Relaxed point defects in AlSi29C29N (Cm)

Each is one defect in a periodic cell, named by the atoms that it adds and removes. Nearby atoms may have rearranged, and its site needn't be the most stable one. Unless it was free, the lattice is the bulk crystal's, which may come from another functional.

One interstitial Al atom (Al4C87N3Si87, charge +3), loosely relaxed in r2SCAN:
181
Lattice="0 -9.2259 0 7.9977 -4.613 -0.0023 -0.0073 0 25.2331" pbc="T T T"
C 2.587 -7.698 1.817
C 0.023 -6.19 1.818
C 2.658 -10.739 1.87
C 0.043 -9.165 1.895
C 7.973 -7.698 1.877
C 5.326 -6.14 1.873
C 2.675 -4.61 1.944
C 5.325 -3.078 1.87
C 5.365 -9.184 1.973
Si 4.298 -7.688 2.329
Si 7.178 -6.026 2.343
Si 7.181 -9.349 2.378
Si 7.102 -12.308 2.497
Si 4.438 -10.765 2.522
Si 1.771 -9.233 2.526
Si 1.783 -6.135 2.5
Si 4.424 -4.595 2.54
Si 1.8 -3.08 2.516
Al 6.201 -7.707 3.578
C 7.099 -12.299 4.4
C 4.425 -10.795 4.422
C 1.784 -9.235 4.415
C 7.11 -9.214 4.408
C 4.447 -7.682 4.4
C 1.77 -6.16 4.403
C 7.09 -6.182 4.399
C 4.44 -4.602 4.433
C 1.791 -3.072 4.419
Si 0.004 -9.209 5.053
Si 2.639 -7.687 5.066
Si 0.008 -6.171 5.067
Si 2.662 -4.614 5.066
Si 5.329 -3.078 5.079
Si 2.661 -1.541 5.08
Si 5.266 -9.327 5.152
Si 5.275 -6.063 5.156
Si 0.106 -3.074 5.155
C 7.99 -10.755 6.939
C 2.665 -7.682 6.941
C 2.661 -4.607 6.95
C 7.988 -4.613 6.931
C 5.326 -12.295 6.956
C 2.662 -10.76 6.957
C 5.322 -9.227 6.981
C 5.325 -6.143 6.985
C 0.001 -3.069 6.986
Si 7.102 -12.301 7.597
Si 4.431 -10.776 7.624
Si 1.773 -9.227 7.597
Si 7.109 -9.233 7.615
Si 4.428 -7.688 7.617
Si 1.775 -6.146 7.599
Si 7.11 -6.141 7.616
Si 4.431 -4.599 7.62
Si 1.788 -3.075 7.622
C 7.108 -12.306 9.475
C 4.439 -10.77 9.491
C 1.773 -9.229 9.475
C 7.107 -9.231 9.483
C 4.439 -7.693 9.484
C 1.774 -6.155 9.476
C 7.108 -6.153 9.483
C 4.439 -4.616 9.489
C 1.777 -3.08 9.49
Si -0.002 -9.224 10.125
Si 5.328 -9.227 10.127
Si 2.659 -7.689 10.123
Si -0.002 -6.153 10.124
Si 5.328 -6.15 10.126
Si 2.662 -4.615 10.129
Si -0.002 -3.076 10.128
Si 5.331 -3.076 10.127
Si 2.661 -1.536 10.128
C 5.328 -12.296 12.006
C 2.661 -10.757 12.007
C -0.004 -9.219 12.006
C 5.328 -9.22 12.006
C 2.661 -7.683 12.004
C 7.993 -7.683 12.004
C -0.004 -6.146 12.005
C 5.327 -6.145 12.005
C 2.661 -4.608 12.008
Si 7.106 -12.299 12.637
Si 4.44 -10.762 12.638
Si 1.774 -9.223 12.639
Si 7.106 -9.224 12.637
Si 4.439 -7.686 12.637
Si 1.773 -6.149 12.639
Si 7.106 -6.148 12.636
Si 4.44 -4.611 12.639
Si 1.774 -3.073 12.638
C 7.108 -12.305 14.526
C 4.442 -10.768 14.527
C 1.776 -9.229 14.528
C 7.109 -9.23 14.526
C 4.441 -7.692 14.526
C 1.775 -6.155 14.528
C 7.108 -6.154 14.525
C 4.442 -4.617 14.528
C 1.776 -3.079 14.528
Si 5.33 -12.301 15.149
Si 2.664 -10.764 15.149
Si 5.33 -9.226 15.146
Si 5.33 -6.151 15.148
Si 2.663 -4.613 15.148
Si -0.002 -3.075 15.15
Si -0.002 0 15.149
Si 2.664 -7.688 15.15
Si -0.002 -6.151 15.151
C 5.328 -12.295 17.048
C 2.663 -10.758 17.048
C -0.004 -9.22 17.047
C 5.328 -9.22 17.044
C 5.329 -6.145 17.048
C 2.662 -4.607 17.045
C -0.003 -3.069 17.05
C 2.663 -7.682 17.05
C -0.003 -6.145 17.052
Si 7.107 -12.301 17.658
Si 4.442 -10.759 17.659
Si 1.773 -9.224 17.656
Si 7.104 -9.223 17.654
Si 4.443 -7.688 17.658
Si 1.777 -6.146 17.66
Si 7.107 -6.147 17.658
Si 4.439 -4.611 17.655
Si 1.776 -3.074 17.659
C 7.109 -12.307 19.569
C 4.445 -10.764 19.569
C 1.774 -9.23 19.563
C 7.106 -9.229 19.561
C 4.444 -7.693 19.569
C 1.779 -6.151 19.57
C 7.11 -6.152 19.569
C 4.44 -4.617 19.561
C 1.777 -3.08 19.569
Si 2.665 -10.762 20.162
Si 0.002 -9.226 20.177
Si 5.333 -9.225 20.176
Si 2.664 -7.691 20.16
Si -0.003 -6.148 20.16
Si 5.33 -6.148 20.161
Si 2.669 -4.61 20.176
Si -0.002 -3.078 20.162
Si 5.327 -3.078 20.161
C 2.662 -10.754 22.073
C 0.003 -9.22 22.117
C 5.334 -9.22 22.119
C 2.661 -7.688 22.07
C -0.007 -6.139 22.068
C 5.325 -6.138 22.075
C 2.67 -4.603 22.114
C -0.005 -3.074 22.076
C 5.322 -3.074 22.071
Si 1.794 -9.226 22.649
Si 7.124 -9.223 22.647
Si 7.092 -12.282 22.673
Si 4.431 -10.777 22.691
Si 4.431 -7.67 22.681
Si 1.767 -6.159 22.671
Si 7.096 -6.163 22.68
Si 4.456 -4.608 22.66
Si 1.767 -3.057 22.689
C 7.043 -12.226 24.544
N 1.869 -9.228 24.543
C 1.716 -6.226 24.54
C 4.38 -10.844 24.576
N 7.202 -9.23 24.559
C 4.379 -7.614 24.569
C 7.044 -6.233 24.567
N 4.533 -4.611 24.567
C 1.721 -2.998 24.572
Al 0.004 -9.21 25.128
Si 2.634 -7.678 25.138
Si 0.001 -6.179 25.139
Si 5.326 -12.288 25.188
Al 5.332 -9.223 25.152
Si 7.99 -7.681 25.155
Si 5.319 -6.156 25.157
Al 2.659 -4.613 25.182
Si 2.658 -1.546 25.189

One interstitial Al atom (Al4C87N3Si87, charge +2, atomic moments summing to 0.4 μB), loosely relaxed in r2SCAN:
181
Lattice="0 -9.2259 0 7.9977 -4.613 -0.0023 -0.0073 0 25.2331" pbc="T T T"
C 2.606 -7.698 1.827
C 0.013 -6.181 1.829
C 5.302 -6.113 1.831
C 0.019 -3.094 1.834
C 2.653 -10.741 1.865
C 0.02 -9.198 1.912
C 5.341 -9.23 1.939
C 2.674 -4.612 1.941
C 5.322 -3.084 1.862
Si 4.352 -7.693 2.348
Si 7.153 -9.305 2.38
Si 7.144 -6.092 2.367
Si 7.104 -12.316 2.489
Si 4.436 -10.767 2.498
Si 1.762 -9.233 2.518
Si 1.78 -6.141 2.491
Si 4.424 -4.603 2.515
Si 1.793 -3.083 2.494
Al 6.198 -7.708 3.706
C 7.097 -12.3 4.405
C 4.419 -10.804 4.416
C 1.783 -9.236 4.42
C 7.115 -9.227 4.43
C 4.428 -7.689 4.425
C 1.769 -6.162 4.407
C 7.104 -6.164 4.431
C 4.438 -4.601 4.426
C 1.793 -3.075 4.414
Si 0.006 -9.205 5.061
Si 2.633 -7.69 5.07
Si 0.008 -6.176 5.069
Si 2.662 -4.615 5.055
Si 5.327 -3.081 5.069
Si 2.659 -1.543 5.071
Si 5.254 -9.345 5.16
Si 5.272 -6.049 5.167
Si 0.119 -3.07 5.164
C 7.992 -13.831 6.947
C 7.992 -10.758 6.949
C 5.326 -12.296 6.959
C 2.661 -10.76 6.96
C 5.319 -9.23 6.991
C 2.66 -7.681 6.953
C 5.324 -6.139 6.998
C 2.66 -4.608 6.951
C 0.004 -3.068 6.997
Si 7.104 -12.3 7.6
Si 4.429 -10.779 7.623
Si 1.772 -9.224 7.6
Si 7.11 -9.234 7.613
Si 4.426 -7.687 7.616
Si 1.773 -6.147 7.6
Si 7.112 -6.137 7.616
Si 4.429 -4.597 7.62
Si 1.791 -3.076 7.621
C 7.106 -12.305 9.482
C 4.439 -10.77 9.495
C 1.774 -9.23 9.483
C 7.106 -9.231 9.487
C 4.439 -7.693 9.488
C 1.775 -6.154 9.483
C 7.108 -6.152 9.488
C 4.438 -4.614 9.493
C 1.779 -3.08 9.495
Si -0.002 -9.223 10.125
Si 5.328 -9.227 10.125
Si 2.66 -7.688 10.123
Si -0.002 -6.153 10.123
Si 5.328 -6.149 10.124
Si 2.662 -4.614 10.129
Si -0.002 -3.075 10.125
Si 5.33 -3.076 10.128
Si 2.661 -1.536 10.129
C 5.328 -12.295 12.009
C 2.661 -10.756 12.01
C -0.004 -9.219 12.008
C 5.328 -9.219 12.007
C 2.661 -7.682 12.007
C 7.993 -7.682 12.005
C -0.004 -6.144 12.007
C 5.327 -6.144 12.006
C 2.661 -4.607 12.011
Si 7.106 -12.298 12.637
Si 4.44 -10.761 12.637
Si 1.774 -9.222 12.639
Si 7.106 -9.223 12.635
Si 4.439 -7.685 12.635
Si 1.773 -6.148 12.638
Si 7.106 -6.147 12.634
Si 4.44 -4.61 12.638
Si 1.773 -3.072 12.638
C 7.108 -12.304 14.525
C 4.442 -10.767 14.526
C 1.776 -9.228 14.528
C 7.109 -9.229 14.525
C 4.442 -7.691 14.524
C 1.776 -6.154 14.527
C 7.108 -6.154 14.524
C 4.443 -4.616 14.526
C 1.776 -3.078 14.527
Si 5.331 -12.3 15.149
Si 2.664 -10.763 15.149
Si -0.002 -9.225 15.148
Si 5.33 -9.225 15.146
Si 2.665 -7.687 15.149
Si 5.33 -6.15 15.148
Si 2.664 -4.612 15.147
Si -0.002 -3.074 15.149
Si -0.002 -6.15 15.15
C 5.33 -12.293 17.044
C 2.664 -10.756 17.045
C -0.003 -9.219 17.042
C 5.329 -9.218 17.04
C 2.664 -7.68 17.046
C -0.002 -6.144 17.046
C 5.33 -6.144 17.044
C 2.662 -4.606 17.041
C -0.003 -3.067 17.045
Si 7.108 -12.299 17.659
Si 4.443 -10.758 17.659
Si 1.773 -9.222 17.657
Si 7.105 -9.222 17.655
Si 4.443 -7.686 17.659
Si 1.777 -6.145 17.66
Si 7.108 -6.145 17.659
Si 4.44 -4.61 17.655
Si 1.776 -3.073 17.659
C 7.11 -12.305 19.562
C 4.446 -10.762 19.562
C 1.775 -9.228 19.555
C 7.107 -9.228 19.554
C 4.445 -7.692 19.563
C 1.78 -6.151 19.563
C 7.111 -6.15 19.563
C 4.441 -4.616 19.553
C 1.779 -3.079 19.562
Si 2.666 -10.759 20.162
Si 0.003 -9.224 20.18
Si 5.335 -9.223 20.179
Si 2.664 -7.69 20.163
Si -0.002 -6.146 20.163
Si 5.33 -6.146 20.163
Si 2.67 -4.61 20.176
Si -0.002 -3.077 20.164
Si 5.329 -3.076 20.161
C 5.326 -12.297 22.059
C 2.663 -10.748 22.061
C 0.005 -9.218 22.108
C 5.337 -9.217 22.11
C 2.66 -7.687 22.065
C -0.005 -6.138 22.062
C 5.326 -6.136 22.066
C 2.67 -4.604 22.099
C -0.004 -3.073 22.067
Si 7.095 -12.282 22.679
Si 4.431 -10.776 22.687
Si 1.794 -9.224 22.661
Si 7.126 -9.222 22.659
Si 4.432 -7.668 22.685
Si 1.768 -6.158 22.678
Si 7.097 -6.162 22.684
Si 4.456 -4.603 22.659
Si 1.772 -3.055 22.681
C 7.046 -12.227 24.543
N 1.866 -9.225 24.541
N 7.203 -9.23 24.548
C 1.716 -6.227 24.54
N 4.528 -4.601 24.535
C 1.732 -2.998 24.545
C 4.379 -10.847 24.556
C 4.38 -7.613 24.559
C 7.045 -6.235 24.556
Si 5.323 -12.288 25.185
Al -0.003 -9.217 25.156
Al 5.326 -9.23 25.16
Si 2.641 -7.675 25.157
Si 0.001 -6.179 25.158
Si 5.314 -6.147 25.159
Al 2.661 -4.61 25.183
Si 0.008 -3.066 25.156
Si 2.66 -1.548 25.186

One interstitial Si atom (Al3C87N3Si88, charge +2), loosely relaxed in r2SCAN:
181
Lattice="0 -9.2259 0 7.9977 -4.613 -0.0023 -0.0073 0 25.2331" pbc="T T T"
Si 6.266 -4.608 1.283
C 2.651 -10.752 1.867
C 2.648 -7.691 1.865
C 0.006 -6.108 1.87
C 5.325 -6.131 1.907
C 2.654 -4.608 1.939
C 0.001 -3.104 1.871
C 5.329 -3.093 1.902
C 5.347 -9.222 1.951
C 7.964 -4.608 1.955
Si 1.789 -9.228 2.544
Si 1.78 -6.138 2.533
Si 1.778 -3.085 2.532
Si 4.427 -10.722 2.551
Si 7.098 -9.224 2.557
Si 4.427 -7.732 2.552
Si 7.182 -12.161 2.658
Si 7.171 -6.285 2.657
Si 4.3 -4.617 2.665
C 4.428 -10.773 4.436
C 1.77 -9.232 4.427
C 7.113 -9.231 4.447
C 4.429 -7.691 4.437
C 1.767 -6.161 4.432
C 1.766 -3.075 4.431
C 7.104 -12.287 4.479
C 7.101 -6.173 4.479
C 4.437 -4.62 4.488
Si 5.314 -12.289 5.104
Si 0.003 -9.227 5.093
Si 5.324 -9.228 5.078
Si 2.654 -7.689 5.083
Si 5.314 -6.168 5.105
Si 0.007 -6.133 5.114
Si 2.639 -4.614 5.096
Si 0.005 -3.095 5.112
Si 2.654 -1.541 5.083
C 5.323 -12.294 6.972
C 7.993 -10.756 6.978
C 5.324 -9.223 6.961
C 2.656 -7.685 6.963
C 7.992 -7.687 6.977
C 5.322 -6.149 6.973
C 2.652 -4.609 6.97
C 7.989 -4.609 6.962
C 2.655 -1.534 6.964
Si 7.103 -12.3 7.606
Si 4.433 -10.759 7.606
Si 1.771 -9.226 7.605
Si 7.099 -9.225 7.611
Si 4.434 -7.693 7.605
Si 1.772 -6.152 7.612
Si 7.102 -6.152 7.607
Si 4.433 -4.613 7.606
Si 1.771 -3.074 7.612
C 7.104 -12.307 9.485
C 4.437 -10.768 9.486
C 1.772 -9.232 9.486
C 7.103 -9.232 9.489
C 4.437 -7.695 9.486
C 1.774 -6.157 9.49
C 7.104 -6.156 9.485
C 4.437 -4.619 9.485
C 1.773 -3.081 9.49
Si 7.992 -10.766 10.117
Si 5.325 -9.228 10.119
Si 2.66 -7.691 10.119
Si 7.992 -7.69 10.117
Si 5.326 -6.153 10.116
Si 2.661 -4.615 10.12
Si 7.992 -4.615 10.116
Si 5.326 -3.077 10.116
Si 2.66 -1.539 10.119
C 7.991 -13.835 12.002
C 5.325 -12.297 12.002
C 2.659 -10.759 12.004
C 7.991 -10.76 12.002
C 5.325 -9.222 12.004
C 2.659 -7.685 12.004
C 7.991 -7.684 12.002
C 5.325 -6.147 12.002
C 2.66 -4.609 12.005
Si 7.103 -12.301 12.626
Si 4.438 -10.763 12.627
Si 1.772 -9.226 12.628
Si 7.104 -9.226 12.626
Si 4.438 -7.688 12.627
Si 1.772 -6.151 12.628
Si 7.103 -6.15 12.626
Si 4.438 -4.613 12.627
Si 1.772 -3.074 12.627
C 7.106 -12.307 14.517
C 4.44 -10.77 14.519
C 1.775 -9.231 14.52
C 7.106 -9.231 14.518
C 4.44 -7.693 14.518
C 1.774 -6.157 14.519
C 7.106 -6.156 14.517
C 4.441 -4.618 14.519
C 1.774 -3.08 14.519
Si 5.328 -9.228 15.133
Si 2.663 -7.69 15.136
Si -0.004 -6.153 15.136
Si 5.329 -6.153 15.136
Si 2.662 -4.615 15.134
Si -0.004 -3.076 15.136
Si 5.329 -3.077 15.136
Si 2.663 -1.539 15.136
Si -0.004 -0.002 15.136
C 5.328 -12.296 17.036
C 2.662 -10.759 17.034
C -0.004 -9.221 17.034
C 5.327 -9.221 17.03
C 2.662 -7.684 17.035
C -0.005 -6.147 17.035
C 5.328 -6.146 17.036
C 2.661 -4.608 17.03
C -0.005 -3.07 17.034
Si 7.107 -12.302 17.644
Si 4.441 -10.76 17.644
Si 1.773 -9.225 17.642
Si 7.103 -9.225 17.638
Si 4.441 -7.69 17.644
Si 1.774 -6.149 17.641
Si 7.108 -6.148 17.644
Si 4.437 -4.612 17.641
Si 1.774 -3.075 17.641
C 1.777 -9.231 19.547
C 7.104 -9.231 19.538
C 1.778 -6.156 19.544
C 4.437 -4.618 19.544
C 1.777 -3.079 19.543
C 7.11 -12.308 19.553
C 4.445 -10.764 19.55
C 4.444 -7.697 19.551
C 7.112 -6.153 19.553
Si 2.665 -10.765 20.146
Si 2.664 -7.69 20.147
Si 5.328 -6.151 20.142
Si 0 -6.144 20.143
Si -0.001 -3.084 20.143
Si 5.327 -3.077 20.142
Si 0.005 -9.226 20.163
Si 5.335 -9.226 20.166
Si 2.657 -4.613 20.151
C -0.001 -6.131 22.043
C 5.324 -6.14 22.046
C -0.002 -3.084 22.044
C 5.322 -3.074 22.047
C 2.663 -10.757 22.05
C 0.011 -9.22 22.109
C 5.338 -9.221 22.101
C 2.665 -7.685 22.052
C 2.648 -4.608 22.069
Si 7.101 -12.267 22.644
Si 1.816 -9.224 22.636
Si 7.1 -6.18 22.646
Si 4.426 -4.611 22.602
Si 4.43 -10.773 22.675
Si 7.127 -9.224 22.657
Si 4.433 -7.674 22.675
Si 1.763 -6.164 22.675
Si 1.763 -3.06 22.674
N 4.442 -4.612 24.444
C 7.071 -12.178 24.508
C 4.383 -10.845 24.55
N 1.905 -9.227 24.534
C 4.394 -7.613 24.548
C 7.068 -6.278 24.511
N 7.202 -9.225 24.555
C 1.715 -6.24 24.553
C 1.722 -2.998 24.552
Al 0.052 -9.223 24.977
Si 5.323 -6.129 25.08
Si 5.323 -3.094 25.077
Al 5.328 -9.227 25.191
Si 2.674 -7.668 25.185
Si -0.001 -6.149 25.182
Al 2.64 -4.614 25.171
Si 0.002 -3.076 25.182
Si 2.67 -1.558 25.185

One interstitial Si atom (Al3C87N3Si88, charge +3, atomic moments summing to 0.5 μB), loosely relaxed in r2SCAN:
181
Lattice="0 -9.2259 0 7.9977 -4.613 -0.0023 -0.0073 0 25.2331" pbc="T T T"
Si 6.295 -4.607 1.281
C 2.657 -10.756 1.861
C 5.352 -9.222 1.941
C 2.654 -7.688 1.859
C 0.007 -6.111 1.873
C 5.344 -6.098 1.877
C 2.656 -4.608 1.937
C 7.967 -4.609 1.948
C 0.003 -3.103 1.874
C 5.342 -3.126 1.872
Si 4.432 -10.723 2.542
Si 1.806 -9.227 2.545
Si 4.43 -7.733 2.542
Si 1.784 -6.137 2.541
Si 1.782 -3.087 2.54
Si 7.102 -9.224 2.566
Si 7.196 -12.163 2.669
Si 7.185 -6.282 2.666
Si 4.3 -4.617 2.664
C 4.437 -10.781 4.42
C 1.772 -9.233 4.419
C 7.119 -9.231 4.445
C 4.438 -7.684 4.42
C 1.77 -6.161 4.431
C 1.769 -3.077 4.43
C 7.109 -12.289 4.48
C 7.106 -6.172 4.479
C 4.443 -4.62 4.482
Si 5.319 -12.292 5.11
Si 0.008 -9.227 5.102
Si 5.332 -9.228 5.076
Si 2.658 -7.686 5.083
Si 5.319 -6.166 5.111
Si 0.011 -6.132 5.121
Si 2.643 -4.614 5.102
Si 0.009 -3.096 5.12
Si 2.659 -1.545 5.083
C 7.993 -13.835 6.963
C 5.326 -12.295 6.971
C 2.66 -10.759 6.958
C 5.326 -9.222 6.954
C 2.66 -7.685 6.958
C -0.002 -6.143 6.981
C 5.325 -6.149 6.971
C 2.656 -4.609 6.969
C -0.003 -3.074 6.98
Si 7.106 -12.3 7.612
Si 4.436 -10.759 7.608
Si 1.776 -9.226 7.608
Si 7.102 -9.225 7.614
Si 4.437 -7.693 7.608
Si 1.775 -6.152 7.616
Si 7.105 -6.152 7.612
Si 4.436 -4.613 7.611
Si 1.775 -3.074 7.615
C 7.106 -12.307 9.486
C 4.439 -10.768 9.485
C 1.774 -9.232 9.485
C 7.103 -9.231 9.489
C 4.439 -7.695 9.485
C 1.776 -6.157 9.49
C 7.106 -6.155 9.487
C 4.439 -4.619 9.486
C 1.775 -3.08 9.49
Si 7.994 -10.765 10.119
Si 5.326 -9.228 10.121
Si 2.662 -7.691 10.121
Si 7.994 -7.69 10.119
Si 5.327 -6.153 10.119
Si 2.662 -4.615 10.122
Si 5.327 -3.077 10.119
Si 2.662 -1.539 10.121
Si -0.004 -0.002 10.121
C 7.992 -13.834 12.003
C 5.325 -12.297 12.003
C 2.66 -10.759 12.005
C 7.992 -10.759 12.004
C 5.325 -9.222 12.005
C 2.66 -7.684 12.005
C 7.992 -7.684 12.004
C 5.325 -6.147 12.003
C 2.66 -4.609 12.006
Si 7.104 -12.301 12.625
Si 4.438 -10.763 12.627
Si 1.772 -9.225 12.628
Si 7.104 -9.225 12.626
Si 4.438 -7.687 12.627
Si 1.772 -6.15 12.627
Si 7.104 -6.15 12.625
Si 4.438 -4.612 12.627
Si 1.772 -3.074 12.627
C 7.105 -12.307 14.52
C 4.44 -10.769 14.521
C 1.774 -9.231 14.523
C 7.106 -9.231 14.52
C 4.44 -7.693 14.521
C 1.773 -6.156 14.521
C 7.105 -6.156 14.52
C 4.44 -4.618 14.522
C 1.773 -3.08 14.521
Si 5.328 -9.227 15.131
Si 2.662 -7.689 15.134
Si -0.004 -6.153 15.134
Si 5.328 -6.152 15.133
Si 2.661 -4.614 15.131
Si -0.004 -3.076 15.134
Si 5.328 -3.077 15.134
Si 2.662 -1.539 15.134
Si -0.004 -0.002 15.133
C 7.991 -13.834 17.034
C 5.326 -12.296 17.039
C 2.66 -10.759 17.038
C 7.991 -10.76 17.036
C 5.326 -9.221 17.034
C 2.66 -7.683 17.039
C 7.991 -7.682 17.036
C 5.327 -6.146 17.039
C 2.659 -4.608 17.034
Si 7.106 -12.302 17.639
Si 4.44 -10.76 17.639
Si 1.77 -9.225 17.637
Si 7.102 -9.225 17.634
Si 4.44 -7.689 17.638
Si 1.772 -6.148 17.638
Si 7.106 -6.147 17.639
Si 4.435 -4.612 17.636
Si 1.772 -3.076 17.638
C 7.103 -9.231 19.544
C 4.434 -4.618 19.549
C 7.107 -12.308 19.559
C 4.442 -10.765 19.553
C 1.773 -9.231 19.55
C 4.441 -7.696 19.553
C 1.773 -6.154 19.551
C 7.108 -6.152 19.56
C 1.772 -3.081 19.551
Si 2.661 -7.688 20.137
Si 5.325 -6.15 20.135
Si -0.005 -6.146 20.142
Si -0.006 -3.082 20.142
Si 5.324 -3.078 20.136
Si 2.661 -1.54 20.136
Si 0.002 -9.226 20.156
Si 5.333 -9.226 20.154
Si 2.655 -4.613 20.151
C 2.658 -10.759 22.048
C 2.659 -7.683 22.049
C 7.989 -10.748 22.056
C 0.009 -9.22 22.123
C 5.335 -9.221 22.098
C 7.988 -7.692 22.057
C 5.319 -6.141 22.054
C 2.647 -4.608 22.088
C 5.318 -3.075 22.055
Si 7.093 -12.274 22.643
Si 1.819 -9.224 22.619
Si 7.091 -6.173 22.645
Si 4.428 -4.611 22.599
Si 4.423 -10.769 22.654
Si 7.12 -9.224 22.654
Si 4.425 -7.68 22.654
Si 1.758 -6.166 22.675
Si 1.759 -3.057 22.675
C 7.051 -12.208 24.54
C 4.366 -10.825 24.537
N 1.912 -9.226 24.532
C 4.374 -7.636 24.536
C 7.045 -6.252 24.542
N 4.472 -4.614 24.485
N 7.196 -9.225 24.559
C 1.705 -6.244 24.555
C 1.712 -2.994 24.555
Al 0.089 -9.225 24.938
Si 5.285 -12.271 25.049
Si 5.285 -6.181 25.051
Al 5.329 -9.228 25.188
Si 2.663 -7.669 25.188
Si -0.006 -6.147 25.196
Al 2.629 -4.614 25.179
Si -0.004 -3.077 25.196
Si 2.661 -1.558 25.188

One interstitial Si atom (Al3C87N3Si88, charge +1, atomic moments summing to 0.4 μB), loosely relaxed in r2SCAN:
181
Lattice="0 -9.2259 0 7.9977 -4.613 -0.0023 -0.0073 0 25.2331" pbc="T T T"
Si 6.243 -4.742 1.403
C 7.996 -7.726 1.828
C 5.138 -6.113 1.831
C 2.677 -10.759 1.854
C 7.986 -10.706 1.861
C -0.001 -9.148 1.927
C 2.639 -7.696 1.87
C 2.602 -4.584 1.944
C 5.343 -3.113 1.915
C 5.343 -9.221 1.953
Si 4.439 -10.735 2.542
Si 7.091 -9.196 2.544
Si 4.43 -7.707 2.529
Si 1.769 -6.137 2.52
Si 1.757 -3.046 2.538
Si 7.174 -12.156 2.634
Si 1.79 -9.256 2.563
Si 4.24 -4.628 2.644
Si 7.61 -6.206 2.761
C 4.431 -10.764 4.437
C 1.783 -9.217 4.448
C 7.118 -9.211 4.446
C 4.438 -7.68 4.429
C 1.768 -6.154 4.432
C 1.77 -3.068 4.446
C 7.11 -12.278 4.473
C 7.123 -6.145 4.513
C 4.431 -4.614 4.475
Si 5.316 -12.283 5.084
Si 2.66 -10.757 5.082
Si 0.018 -9.203 5.114
Si 5.327 -9.215 5.064
Si 2.667 -7.674 5.076
Si 5.323 -6.154 5.074
Si 0.007 -6.121 5.098
Si 2.642 -4.61 5.09
Si 0.013 -3.083 5.125
C 5.325 -12.288 6.966
C 2.658 -10.752 6.969
C 7.994 -10.745 6.975
C -0.002 -9.205 6.983
C 5.327 -9.214 6.96
C 2.662 -7.671 6.966
C 5.327 -6.139 6.963
C 2.655 -4.602 6.973
C -0.002 -3.067 6.994
Si 7.103 -12.287 7.602
Si 4.436 -10.752 7.596
Si 1.779 -9.213 7.602
Si 7.101 -9.218 7.607
Si 4.44 -7.68 7.594
Si 1.773 -6.142 7.606
Si 7.103 -6.14 7.601
Si 4.437 -4.606 7.596
Si 1.776 -3.067 7.611
C 7.103 -12.298 9.486
C 4.439 -10.761 9.485
C 1.774 -9.223 9.488
C 7.102 -9.225 9.491
C 4.439 -7.687 9.483
C 1.773 -6.15 9.491
C 7.104 -6.147 9.485
C 4.439 -4.612 9.484
C 1.774 -3.073 9.494
Si 7.993 -13.833 10.111
Si 5.326 -12.296 10.111
Si 2.662 -10.757 10.115
Si 7.992 -10.759 10.114
Si 5.325 -9.22 10.115
Si 2.663 -7.683 10.115
Si 7.992 -7.682 10.113
Si 5.326 -6.146 10.112
Si 2.662 -4.609 10.115
C 7.991 -13.83 12
C 5.325 -12.293 12.001
C 2.66 -10.755 12.004
C 7.991 -10.755 12.002
C 5.325 -9.218 12.004
C 2.659 -7.679 12.004
C 7.991 -7.68 12.001
C 5.325 -6.141 12.001
C 2.659 -4.605 12.003
Si 7.103 -12.297 12.623
Si 4.437 -10.76 12.626
Si 1.771 -9.221 12.625
Si 7.104 -9.222 12.625
Si 4.437 -7.683 12.624
Si 1.771 -6.146 12.627
Si 7.103 -6.146 12.622
Si 4.437 -4.609 12.625
Si 1.772 -3.072 12.626
C 7.105 -12.307 14.515
C 4.439 -10.768 14.517
C 1.774 -9.23 14.517
C 7.105 -9.23 14.517
C 4.44 -7.693 14.516
C 1.774 -6.157 14.519
C 7.105 -6.155 14.514
C 4.441 -4.618 14.518
C 1.774 -3.079 14.518
Si 7.993 -10.766 15.134
Si 5.327 -9.227 15.135
Si 2.663 -7.691 15.137
Si 5.328 -6.153 15.136
Si 2.662 -4.614 15.134
Si -0.004 -3.075 15.137
Si 5.328 -3.076 15.136
Si 2.662 -1.538 15.137
Si -0.004 -0.002 15.135
C 5.327 -12.3 17.033
C 2.662 -10.763 17.032
C 5.327 -9.225 17.029
C 2.661 -7.688 17.032
C -0.005 -6.151 17.031
C 5.327 -6.151 17.033
C 2.66 -4.612 17.027
C -0.005 -3.074 17.032
C -0.005 0 17.03
Si 7.107 -12.307 17.646
Si 4.44 -10.765 17.647
Si 1.772 -9.23 17.645
Si 7.103 -9.23 17.642
Si 4.44 -7.695 17.647
Si 1.774 -6.153 17.645
Si 7.106 -6.152 17.646
Si 4.436 -4.617 17.644
Si 1.774 -3.079 17.646
C 7.11 -12.316 19.548
C 4.444 -10.772 19.546
C 1.774 -9.241 19.542
C 7.104 -9.239 19.535
C 4.441 -7.706 19.548
C 1.777 -6.162 19.541
C 7.109 -6.16 19.548
C 4.437 -4.627 19.539
C 1.774 -3.086 19.542
Si 0 -6.154 20.147
Si 5.326 -6.161 20.149
Si -0.004 -3.091 20.15
Si 5.326 -3.086 20.146
Si 5.334 -9.237 20.17
Si 2.66 -7.7 20.152
Si 2.657 -4.621 20.157
Si 2.665 -1.546 20.153
Si 0.004 -0.01 20.17
C 2.655 -7.697 22.048
C 7.99 -7.703 22.04
C 5.314 -6.154 22.042
C -0.002 -6.142 22.037
C 5.323 -3.087 22.036
C 5.337 -9.236 22.094
C 2.648 -4.617 22.065
C 2.662 -1.542 22.05
C 0.005 -0.006 22.099
Si 7.099 -12.278 22.65
Si 4.427 -4.618 22.613
Si 4.433 -10.794 22.688
Si 1.805 -9.238 22.652
Si 7.123 -9.235 22.66
Si 4.424 -7.694 22.675
Si 1.762 -6.173 22.682
Si 7.089 -6.186 22.659
Si 1.761 -3.07 22.68
N 4.448 -4.623 24.437
C 7.074 -12.188 24.496
N 1.887 -9.246 24.532
N 7.198 -9.233 24.541
C 4.37 -7.652 24.53
C 7.035 -6.278 24.515
C 1.709 -3.005 24.544
C 4.394 -10.878 24.552
C 1.714 -6.241 24.553
Al 0.01 -9.221 25.031
Si 5.271 -6.152 25.084
Si 5.355 -3.148 25.121
Al 5.319 -9.247 25.196
Si 2.656 -7.684 25.198
Si 7.982 -7.687 25.172
Si -0.008 -6.155 25.176
Al 2.635 -4.613 25.186
Si 2.676 -1.574 25.184
